Relaxed structures from a DFT study of Si vacancy in TaSi2 (P6222)

They can include metastable forms and reference structures, such as a clean host or a free molecule. Learned potentials proposed many of the starting structures, and made any amorphous part.

A periodic cell (Si107Ta54), relaxed in r2SCAN:
161
Lattice="0 0 -13.1139 -7.1649 -12.41 0 -14.3298 0 0" pbc="T T T"
Si -10.803 -3.506 -12.056
Si -20.36 -11.756 -12.023
Si -15.584 -11.755 -12.019
Si -10.808 -11.75 -12.022
Ta -17.91 -10.339 -12.02
Ta -13.138 -10.343 -12.02
Ta -8.359 -10.341 -12.022
Si -15.466 -8.923 -12.024
Si -10.686 -8.916 -12.031
Si -5.91 -8.929 -12.02
Si -17.969 -7.618 -12.02
Si -13.189 -7.612 -12.019
Si -8.422 -7.62 -12.021
Ta -15.517 -6.207 -12.025
Ta -10.743 -6.202 -12.01
Ta -5.968 -6.205 -12.018
Si -13.07 -4.786 -12.016
Si -8.305 -4.796 -12.022
Si -3.522 -4.79 -12.021
Si -15.578 -3.48 -12.021
Si -6.033 -3.482 -12.021
Ta -13.134 -2.069 -12.028
Ta -8.361 -2.068 -12.017
Ta -3.583 -2.068 -12.02
Si -10.692 -0.658 -12.019
Si -5.913 -0.656 -12.02
Si -1.134 -0.655 -12.021
Si -16.719 -11.1 -9.834
Si -11.942 -11.097 -9.835
Si -7.165 -11.1 -9.836
Si -19.107 -9.585 -9.835
Si -14.329 -9.583 -9.833
Si -9.555 -9.583 -9.837
Ta -16.719 -8.275 -9.832
Ta -11.942 -8.274 -9.835
Ta -7.165 -8.275 -9.837
Si -14.33 -6.965 -9.837
Si -9.555 -6.965 -9.833
Si -4.777 -6.965 -9.835
Si -16.715 -5.449 -9.834
Si -11.942 -5.439 -9.835
Si -7.17 -5.449 -9.836
Ta -14.33 -4.134 -9.831
Ta -9.554 -4.134 -9.839
Ta -4.777 -4.14 -9.835
Si -11.942 -2.825 -9.835
Si -7.166 -2.828 -9.833
Si -2.388 -2.829 -9.837
Si -14.325 -1.314 -9.838
Si -9.559 -1.314 -9.831
Si -4.777 -1.309 -9.835
Ta -11.942 0 -9.835
Ta -7.166 -0.001 -9.833
Ta -2.388 -0.001 -9.837
Si -8.3 -11.755 -7.651
Si -10.695 -7.612 -7.651
Ta -13.141 -6.202 -7.66
Ta -3.586 -6.205 -7.652
Si -10.814 -4.786 -7.654
Ta -5.972 -2.069 -7.65
Ta -1.193 -2.068 -7.653
Si -13.192 -0.658 -7.651
Si -3.641 -0.656 -7.65
Si -17.854 -11.756 -7.646
Si -13.076 -11.75 -7.648
Ta -15.526 -10.342 -7.648
Ta -10.746 -10.343 -7.65
Ta -5.974 -10.339 -7.65
Si -17.975 -8.929 -7.65
Si -13.198 -8.917 -7.639
Si -8.418 -8.923 -7.646
Si -15.463 -7.62 -7.649
Si -5.915 -7.618 -7.65
Ta -8.368 -6.207 -7.645
Si -15.579 -4.796 -7.648
Si -6.032 -4.79 -7.649
Si -13.081 -3.506 -7.614
Si -8.306 -3.48 -7.649
Si -3.522 -3.482 -7.649
Ta -10.751 -2.069 -7.641
Si -8.421 -0.656 -7.649
Si -20.359 -11.756 -5.465
Si -15.582 -11.754 -5.462
Si -10.802 -11.756 -5.466
Ta -17.908 -10.337 -5.464
Ta -13.132 -10.336 -5.457
Ta -8.353 -10.345 -5.465
Si -15.455 -8.918 -5.462
Si -10.68 -8.926 -5.469
Si -5.914 -8.926 -5.462
Si -17.969 -7.618 -5.467
Ta -15.526 -6.209 -5.465
Ta -10.731 -6.199 -5.508
Ta -5.964 -6.204 -5.465
Si -8.299 -4.792 -5.47
Si -3.52 -4.794 -5.463
Si -15.567 -3.486 -5.476
Si -6.03 -3.48 -5.462
Ta -13.132 -2.058 -5.463
Ta -8.363 -2.07 -5.464
Ta -3.584 -2.069 -5.464
Si -10.69 -0.66 -5.46
Si -5.913 -0.656 -5.462
Si -1.131 -0.657 -5.463
Si -13.146 -7.566 -5.441
Si -8.437 -7.611 -5.443
Si -13.028 -4.829 -5.378
Si -10.83 -3.519 -5.425
Si -16.72 -11.102 -3.28
Si -11.942 -11.103 -3.278
Si -7.164 -11.102 -3.276
Si -19.107 -9.579 -3.278
Si -14.336 -9.567 -3.275
Si -9.548 -9.566 -3.281
Ta -16.714 -8.268 -3.279
Ta -11.942 -8.347 -3.278
Ta -7.17 -8.269 -3.277
Si -4.777 -6.964 -3.278
Si -14.211 -6.879 -3.292
Si -9.674 -6.879 -3.263
Si -16.708 -5.462 -3.275
Si -7.176 -5.462 -3.281
Ta -14.371 -4.125 -3.277
Ta -9.514 -4.125 -3.278
Ta -4.777 -4.141 -3.278
Si -11.942 -2.931 -3.278
Si -7.173 -2.838 -3.272
Si -2.381 -2.838 -3.284
Si -14.321 -1.322 -3.273
Si -9.563 -1.323 -3.282
Si -4.777 -1.316 -3.278
Ta -11.942 -0.015 -3.278
Ta -7.167 0 -3.278
Ta -2.388 0 -3.278
Si -10.857 -4.829 -1.178
Si -17.855 -11.756 -1.091
Si -13.083 -11.756 -1.09
Si -8.302 -11.754 -1.094
Ta -15.531 -10.345 -1.091
Ta -10.752 -10.335 -1.098
Ta -5.976 -10.336 -1.092
Si -17.97 -8.925 -1.094
Si -13.204 -8.926 -1.087
Si -8.429 -8.918 -1.094
Si -15.448 -7.611 -1.113
Si -10.738 -7.565 -1.115
Si -5.915 -7.618 -1.089
Ta -8.358 -6.209 -1.091
Ta -3.59 -6.203 -1.091
Si -15.585 -4.792 -1.086
Si -6.035 -4.794 -1.093
Si -13.054 -3.519 -1.131
Si -8.317 -3.487 -1.08
Si -3.524 -3.48 -1.094
Ta -15.522 -2.07 -1.092
Ta -10.752 -2.058 -1.093
Ta -5.97 -2.069 -1.092
Si -13.194 -0.66 -1.096
Si -8.423 -0.657 -1.093
Si -3.642 -0.656 -1.093
Ta -13.153 -6.199 -1.048
